Relaxed structures from a DFT study of Sn on Ge's site at the perfect screw dislocation in Ge (Fd-3m)

They can include metastable forms and reference structures, such as a clean host or a free molecule. Learned potentials proposed many of the starting structures, and made any amorphous part.

The defect in the dipole's cell (Ge575Sn, charge +2), relaxed in r2SCAN:
576
Lattice="21.2816 -19.7002 2.0054 20.7081 19.7002 -2.014 0 0 16.0607" pbc="T T T"
Ge 30.172 10.252 -1.001
Ge 27.836 9.484 -0.775
Ge 13.865 6.899 -0.662
Ge 13.871 9.358 -0.729
Ge 25.522 6.196 -0.563
Ge 16.187 10.203 -0.589
Ge 23.173 10.285 -0.573
Ge 16.187 12.666 -0.555
Ge 25.486 13.593 -0.612
Ge 18.551 6.138 -0.494
Ge 20.865 6.981 -0.482
Ge 20.856 9.444 -0.529
Ge 23.167 12.75 -0.52
Ge 18.501 13.506 -0.479
Ge 18.582 3.677 -0.343
Ge 18.48 15.967 -0.338
Ge 20.784 16.822 -0.318
Ge 20.723 19.279 -0.055
Ge 14.185 -0.475 0.048
Ge 16.442 0.376 -0.032
Ge 40.816 0.404 0
Ge 5.839 0.473 0.082
Ge 25.755 -3.66 0.413
Ge 14.112 -2.939 0.378
Ge 29.983 0.616 0.385
Ge 5.715 2.922 0.375
Ge 36.093 3.645 0.408
Ge 33.786 2.792 0.54
Ge 28.074 -2.812 0.557
Ge 8.046 3.672 0.63
Ge 11.832 -3.876 0.67
Ge 8.045 6.151 0.733
Ge 11.825 -6.296 0.752
Ge 30.463 -6.976 0.872
Ge 31.351 6.974 0.886
Ge 10.361 9.416 1.009
Ge 31.358 9.435 0.956
Ge 9.47 -6.986 1.085
Ge 10.36 6.949 1.091
Ge 32.786 -6.194 1.236
Ge 28.991 6.303 1.229
Ge 12.7 10.179 1.238
Ge 32.784 -3.722 1.339
Ge 28.978 3.888 1.322
Ge 26.675 10.293 1.284
Ge 26.673 12.762 1.344
Ge 7.065 -2.773 1.436
Ge 12.749 2.798 1.402
Ge 15.049 6.103 1.393
Ge 17.361 9.4 1.435
Ge 24.348 9.474 1.418
Ge 15.015 13.479 1.443
Ge 15.067 3.64 1.549
Ge 22.039 6.17 1.532
Ge 17.367 6.938 1.488
Ge 24.355 7.012 1.455
Ge 19.677 10.241 1.477
Ge 19.669 12.702 1.523
Ge 21.982 13.545 1.511
Ge 4.751 -3.638 1.559
Ge 35.11 -2.94 1.583
Ge 26.705 2.924 1.596
Ge 10.752 -0.568 1.676
Ge 19.757 2.858 1.699
Ge 22.063 3.706 1.677
Ge 21.953 16.005 1.66
Ge 35.021 -0.488 1.896
Ge 26.605 0.457 1.93
Ge 17.536 -0.454 2.035
Ge 24.355 -0.397 2.006
Ge 2.294 0.441 1.984
Ge 12.967 0.37 1.964
Ge 19.836 0.401 1.983
Ge 37.329 0.373 1.996
Ge 6.975 -0.339 2.113
Ge 20.044 -16.84 2.28
Ge 22.347 -15.984 2.298
Ge 22.237 -3.696 2.307
Ge 17.593 -2.913 2.283
Ge 22.324 -13.523 2.44
Ge 19.958 -6.997 2.447
Ge 15.285 -3.754 2.387
Ge 24.542 -2.844 2.352
Ge 37.265 2.824 2.364
Ge 4.545 3.743 2.387
Ge 17.666 -12.757 2.484
Ge 24.638 -12.683 2.514
Ge 17.654 -10.296 2.538
Ge 24.637 -10.221 2.55
Ge 19.97 -9.458 2.493
Ge 15.3 -6.214 2.531
Ge 22.271 -6.156 2.457
Ge 15.349 -13.592 2.58
Ge 26.958 -6.919 2.622
Ge 10.623 -2.893 2.616
Ge 12.986 -9.497 2.743
Ge 26.953 -9.378 2.688
Ge 12.987 -7.046 2.746
Ge 29.309 -3.65 2.691
Ge 32.554 3.651 2.674
Ge 29.295 -6.124 2.815
Ge 9.199 3.009 2.763
Ge 32.546 6.118 2.813
Ge 9.102 0.6 3.047
Ge 30.069 0.626 2.984
Ge 30.174 10.269 3.022
Ge 33.989 -7.071 3.238
Ge 8.298 -6.129 3.163
Ge 30.197 3.034 3.24
Ge 11.548 6.112 3.168
Ge 8.313 -3.654 3.283
Ge 11.55 3.641 3.315
Ge 27.837 7.036 3.297
Ge 13.868 9.386 3.295
Ge 27.839 9.494 3.276
Ge 31.62 -2.894 3.351
Ge 13.872 6.922 3.362
Ge 16.189 10.209 3.427
Ge 23.17 10.277 3.441
Ge 25.482 13.58 3.391
Ge 18.543 6.13 3.519
Ge 25.519 6.206 3.462
Ge 20.859 6.973 3.529
Ge 20.852 9.436 3.483
Ge 16.184 12.67 3.461
Ge 23.165 12.74 3.492
Ge 18.498 13.512 3.538
Ge 36.284 -3.76 3.588
Ge 3.546 -2.835 3.626
Ge 16.259 2.815 3.614
Ge 25.535 3.745 3.596
Ge 38.591 -2.914 3.691
Ge 23.231 2.896 3.709
Ge 18.57 3.667 3.668
Ge 18.476 15.974 3.68
Ge 20.779 16.825 3.701
Ge 38.554 -0.455 3.945
Ge 27.947 -0.338 3.88
Ge 3.383 -0.391 3.983
Ge 20.992 -0.42 4.025
Ge 16.304 0.367 3.991
Ge 23.269 0.44 4
Ge 33.972 0.375 4.012
Ge 40.849 0.402 3.993
Ge 20.708 19.281 3.99
Ge 13.984 -0.489 4.099
Ge 5.639 0.461 4.062
Ge 23.524 -16.805 4.28
Ge 18.868 -16.028 4.323
Ge 18.763 -3.73 4.307
Ge 21.068 -2.878 4.284
Ge 31.755 -0.566 4.294
Ge 18.79 -6.19 4.449
Ge 25.744 -3.638 4.425
Ge 14.109 -2.939 4.392
Ge 5.713 2.924 4.391
Ge 36.073 3.644 4.435
Ge 18.839 -13.565 4.471
Ge 25.81 -13.5 4.524
Ge 21.154 -12.72 4.458
Ge 21.145 -10.257 4.503
Ge 23.463 -9.415 4.543
Ge 16.476 -7.027 4.526
Ge 23.456 -6.951 4.489
Ge 28.06 -2.776 4.543
Ge 14.169 -12.784 4.634
Ge 16.481 -9.488 4.562
Ge 25.776 -6.107 4.585
Ge 11.776 -3.688 4.647
Ge 33.754 2.802 4.582
Ge 28.13 -12.684 4.697
Ge 14.166 -10.328 4.701
Ge 28.131 -10.226 4.711
Ge 7.991 3.861 4.684
Ge 11.781 -6.167 4.753
Ge 8.001 6.281 4.763
Ge 30.469 -6.986 4.889
Ge 31.356 6.956 4.891
Ge 30.46 -9.447 4.964
Ge 10.365 9.427 5.023
Ge 31.355 9.422 4.966
Ge 9.464 -6.965 5.112
Ge 10.355 6.966 5.099
Ge 32.824 -6.299 5.222
Ge 32.834 -3.877 5.297
Ge 29.035 6.169 5.252
Ge 12.695 10.203 5.275
Ge 26.655 10.322 5.302
Ge 7.074 -2.815 5.418
Ge 12.76 2.758 5.45
Ge 29.038 3.695 5.361
Ge 15.049 6.084 5.406
Ge 17.362 9.397 5.45
Ge 24.341 9.475 5.436
Ge 26.655 12.777 5.366
Ge 22.03 6.174 5.548
Ge 17.366 6.932 5.505
Ge 24.343 7.013 5.473
Ge 19.68 10.239 5.491
Ge 19.675 12.702 5.535
Ge 15.017 13.48 5.464
Ge 21.99 13.549 5.524
Ge 4.756 -3.659 5.561
Ge 35.113 -2.941 5.596
Ge 26.708 2.927 5.608
Ge 15.076 3.616 5.569
Ge 9.07 0.552 5.689
Ge 19.748 2.859 5.711
Ge 22.053 3.713 5.691
Ge 21.964 16.011 5.671
Ge 35.186 -0.477 5.927
Ge 26.813 0.475 5.902
Ge 17.529 -0.457 6.004
Ge 6.856 -0.387 5.977
Ge 24.499 -0.386 6.006
Ge 19.809 0.402 5.976
Ge 37.446 0.373 6.005
Ge 12.848 0.323 6.13
Ge 2.296 0.438 6.054
Ge 20.053 -16.843 6.292
Ge 22.356 -15.993 6.31
Ge 22.247 -3.686 6.326
Ge 17.584 -2.913 6.29
Ge 15.279 -3.759 6.406
Ge 24.558 -2.835 6.378
Ge 37.282 2.818 6.369
Ge 4.543 3.742 6.401
Ge 22.331 -13.531 6.454
Ge 17.661 -12.756 6.503
Ge 24.645 -12.69 6.529
Ge 19.971 -9.454 6.511
Ge 19.962 -6.992 6.466
Ge 15.299 -6.219 6.538
Ge 22.278 -6.149 6.474
Ge 15.343 -13.594 6.606
Ge 17.654 -10.294 6.555
Ge 24.636 -10.229 6.564
Ge 26.953 -6.949 6.63
Ge 9.199 2.876 6.63
Ge 12.979 -9.496 6.727
Ge 26.961 -9.415 6.696
Ge 12.977 -7.035 6.711
Ge 29.272 -3.663 6.673
Ge 32.511 3.639 6.715
Ge 29.277 -6.134 6.821
Ge 10.625 -3.021 6.779
Ge 32.525 6.114 6.836
Ge 31.723 -0.617 6.938
Ge 30.172 10.254 7.031
Ge 10.72 -0.612 7.064
Ge 8.277 -6.124 7.19
Ge 31.625 -3.029 7.219
Ge 11.527 6.106 7.174
Ge 33.98 -7.041 7.29
Ge 8.273 -3.655 7.332
Ge 11.509 3.634 7.297
Ge 27.831 7.039 7.259
Ge 13.874 9.353 7.297
Ge 27.835 9.489 7.259
Ge 30.195 2.888 7.377
Ge 13.866 6.896 7.367
Ge 16.187 10.202 7.441
Ge 25.486 13.594 7.421
Ge 18.551 6.138 7.538
Ge 25.52 6.199 7.468
Ge 20.864 6.981 7.55
Ge 20.856 9.444 7.502
Ge 23.173 10.286 7.459
Ge 16.188 12.665 7.476
Ge 23.167 12.75 7.512
Ge 36.285 -3.762 7.598
Ge 3.568 -2.839 7.632
Ge 16.277 2.823 7.642
Ge 25.534 3.739 7.613
Ge 18.502 13.505 7.551
Ge 38.588 -2.913 7.713
Ge 23.226 2.895 7.714
Ge 18.582 3.678 7.689
Ge 18.481 15.965 7.692
Ge 20.785 16.822 7.712
Ge 33.852 0.32 7.879
Ge 38.544 -0.458 7.999
Ge 3.527 -0.39 8.006
Ge 20.976 -0.42 8.013
Ge 27.841 -0.388 8.022
Ge 16.441 0.376 8.001
Ge 23.275 0.435 7.963
Ge 40.821 0.403 8.028
Ge 20.727 19.279 7.973
Ge 14.184 -0.474 8.081
Ge 5.842 0.473 8.112
Ge 23.52 -16.804 8.306
Ge 18.875 -16.023 8.333
Ge 18.755 -3.725 8.319
Ge 21.061 -2.877 8.296
Ge 30.055 0.558 8.285
Ge 25.752 -3.661 8.442
Ge 14.111 -2.939 8.409
Ge 5.716 2.922 8.405
Ge 36.074 3.62 8.435
Ge 18.844 -13.563 8.483
Ge 25.812 -13.499 8.549
Ge 21.156 -12.721 8.468
Ge 21.147 -10.26 8.516
Ge 16.466 -7.029 8.542
Ge 23.455 -6.958 8.504
Ge 18.781 -6.188 8.463
Ge 16.474 -9.491 8.578
Ge 23.463 -9.42 8.556
Ge 25.774 -6.125 8.597
Ge 28.069 -2.817 8.582
Ge 33.759 2.755 8.56
Ge 14.15 -12.777 8.653
Ge 14.147 -10.307 8.714
Ge 11.832 -3.875 8.701
Ge 8.047 3.672 8.659
Ge 28.124 -12.664 8.763
Ge 28.128 -10.211 8.756
Ge 11.825 -6.295 8.783
Ge 8.046 6.151 8.763
Ge 30.466 -6.975 8.898
Ge 31.352 6.971 8.914
Ge 30.464 -9.441 8.98
Ge 10.36 9.416 9.037
Ge 31.358 9.433 8.986
Ge 9.47 -6.985 9.117
Ge 10.36 6.95 9.12
Ge 32.785 -6.185 9.248
Ge 28.996 6.282 9.249
Ge 32.788 -3.71 9.338
Ge 28.989 3.861 9.332
Ge 12.7 10.179 9.259
Ge 26.674 10.294 9.317
Ge 12.748 2.798 9.433
Ge 15.048 6.104 9.424
Ge 26.673 12.763 9.377
Ge 7.065 -2.773 9.467
Ge 17.366 6.939 9.519
Ge 24.354 7.012 9.487
Ge 17.36 9.401 9.466
Ge 24.348 9.475 9.45
Ge 19.676 10.241 9.508
Ge 15.013 13.48 9.471
Ge 21.981 13.546 9.542
Ge 4.75 -3.637 9.591
Ge 35.115 -2.942 9.609
Ge 26.71 2.921 9.619
Ge 15.067 3.641 9.58
Ge 22.039 6.17 9.564
Ge 19.668 12.702 9.555
Ge 10.751 -0.567 9.708
Ge 19.758 2.858 9.731
Ge 22.064 3.707 9.709
Ge 21.952 16.005 9.691
Ge 35.011 -0.49 9.897
Ge 26.635 0.454 9.947
Ge 24.376 -0.396 10.027
Ge 2.297 0.44 10.013
Ge 12.966 0.37 9.996
Ge 19.836 0.401 10.017
Ge 37.323 0.372 10.007
Ge 17.536 -0.453 10.068
Ge 6.975 -0.338 10.144
Ge 20.045 -16.84 10.31
Ge 22.348 -15.984 10.329
Ge 22.238 -3.697 10.337
Ge 17.593 -2.913 10.314
Ge 15.285 -3.755 10.418
Ge 24.544 -2.845 10.383
Ge 37.261 2.82 10.392
Ge 4.546 3.742 10.417
Ge 22.324 -13.524 10.471
Ge 17.657 -12.768 10.514
Ge 24.637 -12.684 10.544
Ge 19.967 -9.463 10.523
Ge 19.957 -7 10.477
Ge 22.27 -6.158 10.486
Ge 15.337 -13.609 10.608
Ge 17.649 -10.303 10.568
Ge 24.636 -10.222 10.58
Ge 15.3 -6.214 10.562
Ge 10.623 -2.892 10.648
Ge 26.952 -9.381 10.718
Ge 26.958 -6.923 10.652
Ge 29.31 -3.66 10.713
Ge 32.55 3.64 10.696
Ge 12.986 -9.499 10.773
Ge 12.986 -7.047 10.777
Ge 29.295 -6.131 10.842
Ge 9.199 3.009 10.793
Ge 32.545 6.109 10.841
Ge 30.094 0.599 10.903
Ge 9.102 0.6 11.079
Ge 30.175 10.265 11.052
Ge 8.298 -6.129 11.195
Ge 11.547 6.114 11.198
Ge 33.989 -7.071 11.252
Ge 8.313 -3.654 11.315
Ge 30.201 3.001 11.25
Ge 11.55 3.643 11.345
Ge 27.845 7.021 11.32
Ge 13.865 9.393 11.323
Ge 27.843 9.483 11.303
Ge 31.63 -2.922 11.354
Ge 13.871 6.927 11.391
Ge 25.481 13.581 11.422
Ge 25.522 6.202 11.491
Ge 20.852 9.437 11.514
Ge 16.188 10.211 11.458
Ge 23.169 10.277 11.472
Ge 16.181 12.672 11.492
Ge 23.164 12.74 11.523
Ge 36.282 -3.758 11.62
Ge 16.259 2.816 11.646
Ge 25.541 3.742 11.622
Ge 18.543 6.13 11.55
Ge 20.858 6.974 11.56
Ge 18.495 13.514 11.569
Ge 38.591 -2.915 11.72
Ge 3.545 -2.835 11.657
Ge 23.236 2.895 11.737
Ge 18.571 3.667 11.699
Ge 18.473 15.976 11.712
Ge 20.777 16.826 11.732
Ge 27.984 -0.345 11.892
Ge 38.553 -0.456 11.961
Ge 3.382 -0.39 12.015
Ge 16.303 0.368 12.022
Ge 23.286 0.438 12.024
Ge 33.988 0.371 12.021
Ge 40.848 0.401 12.015
Ge 20.701 19.281 12.019
Ge 13.983 -0.489 12.13
Ge 21.003 -0.42 12.053
Ge 5.639 0.461 12.093
Ge 31.77 -0.583 12.192
Ge 23.525 -16.806 12.31
Ge 18.765 -3.73 12.338
Ge 21.071 -2.878 12.315
Ge 18.864 -16.03 12.352
Ge 14.109 -2.939 12.423
Ge 5.713 2.924 12.422
Ge 18.836 -13.567 12.501
Ge 21.151 -12.722 12.488
Ge 21.144 -10.258 12.532
Ge 23.455 -6.953 12.518
Ge 18.79 -6.192 12.478
Ge 25.75 -3.641 12.454
Ge 36.068 3.639 12.465
Ge 25.81 -13.501 12.554
Ge 16.48 -9.491 12.592
Ge 23.462 -9.418 12.572
Ge 16.476 -7.029 12.556
Ge 25.775 -6.112 12.614
Ge 28.069 -2.786 12.569
Ge 33.747 2.794 12.608
Ge 14.167 -12.79 12.664
Ge 28.13 -12.686 12.726
Ge 14.165 -10.332 12.731
Ge 28.13 -10.229 12.741
Ge 11.776 -3.688 12.678
Ge 7.991 3.862 12.715
Ge 11.78 -6.168 12.784
Ge 8.001 6.281 12.794
Ge 30.469 -6.989 12.919
Ge 31.359 6.949 12.92
Ge 30.459 -9.45 12.993
Ge 31.356 9.417 12.996
Ge 9.465 -6.968 13.143
Ge 10.355 6.968 13.13
Ge 10.364 9.428 13.055
Ge 32.83 -6.316 13.241
Ge 32.84 -3.9 13.311
Ge 29.042 6.151 13.277
Ge 12.694 10.206 13.307
Ge 26.657 10.317 13.328
Ge 7.074 -2.815 13.449
Ge 29.044 3.67 13.387
Ge 15.047 6.088 13.437
Ge 26.656 12.773 13.394
Ge 12.759 2.759 13.48
Ge 17.366 6.933 13.535
Ge 24.346 7.01 13.502
Ge 17.361 9.398 13.48
Ge 24.342 9.473 13.465
Ge 19.679 10.24 13.522
Ge 15.014 13.482 13.496
Ge 4.756 -3.658 13.592
Ge 35.109 -2.936 13.63
Ge 26.711 2.922 13.635
Ge 15.075 3.619 13.599
Ge 22.032 6.172 13.577
Ge 19.673 12.703 13.565
Ge 21.988 13.549 13.554
Ge 9.069 0.552 13.72
Ge 19.75 2.859 13.741
Ge 22.057 3.711 13.719
Ge 21.963 16.012 13.702
Ge 26.838 0.472 13.922
Ge 17.532 -0.457 14.032
Ge 35.202 -0.465 13.953
Ge 6.855 -0.387 14.008
Ge 24.517 -0.388 14.033
Ge 19.814 0.401 14.002
Ge 37.46 0.375 14.026
Ge 2.29 0.437 14.084
Ge 12.847 0.324 14.16
Ge 20.051 -16.845 14.32
Ge 22.354 -15.995 14.339
Ge 17.585 -2.914 14.319
Ge 15.279 -3.76 14.436
Ge 22.251 -3.686 14.356
Ge 24.564 -2.837 14.407
Ge 37.283 2.82 14.398
Ge 4.542 3.741 14.431
Ge 22.328 -13.534 14.483
Ge 17.659 -12.758 14.533
Ge 19.971 -9.455 14.541
Ge 19.963 -6.992 14.496
Ge 22.279 -6.149 14.504
Ge 15.34 -13.598 14.636
Ge 24.641 -12.695 14.559
Ge 17.653 -10.295 14.585
Ge 24.631 -10.237 14.594
Ge 15.299 -6.22 14.568
Ge 26.954 -9.428 14.727
Ge 12.977 -7.037 14.741
Ge 26.941 -6.967 14.66
Ge 29.252 -3.7 14.709
Ge 9.199 2.876 14.661
Ge 12.979 -9.498 14.757
Ge 10.624 -3.021 14.809
Ge 32.504 3.63 14.756
Ge 29.26 -6.161 14.853
Sn 31.692 -0.603 14.941
Ge 32.523 6.109 14.869
Ge 10.719 -0.612 15.094
Ge 8.277 -6.126 15.219
Ge 11.527 6.107 15.205
Ge 33.977 -7.037 15.325
Ge 31.613 -3.159 15.257
Ge 11.509 3.634 15.328
Ge 27.835 7.032 15.284
Ge 8.273 -3.656 15.362
Ge 30.178 2.906 15.441
Ge 36.28 -3.759 15.631
Ge 25.536 3.736 15.642
Ge 38.584 -2.911 15.746
Ge 3.567 -2.838 15.662
Ge 16.278 2.824 15.671
Ge 23.228 2.893 15.743
Ge 33.941 0.375 15.943
Ge 38.537 -0.456 16.034
Ge 3.522 -0.39 16.037
Ge 20.979 -0.42 16.039
Ge 23.281 0.433 15.988
Ge 27.817 -0.381 16.075
Ge 23.518 -16.804 16.336
Ge 18.756 -3.725 16.348
Ge 21.063 -2.877 16.325
Ge 18.876 -16.021 16.362
Ge 18.845 -13.561 16.513
Ge 21.157 -12.72 16.498
Ge 21.147 -10.259 16.546
Ge 23.455 -6.957 16.536
Ge 18.782 -6.188 16.493
Ge 25.811 -13.5 16.579
Ge 16.474 -9.491 16.608
Ge 23.463 -9.419 16.586
Ge 16.466 -7.029 16.572
Ge 25.774 -6.124 16.627
Ge 14.15 -12.778 16.684
Ge 14.146 -10.308 16.744
Ge 28.123 -12.665 16.794
Ge 28.126 -10.213 16.788
Ge 30.463 -9.442 17.013
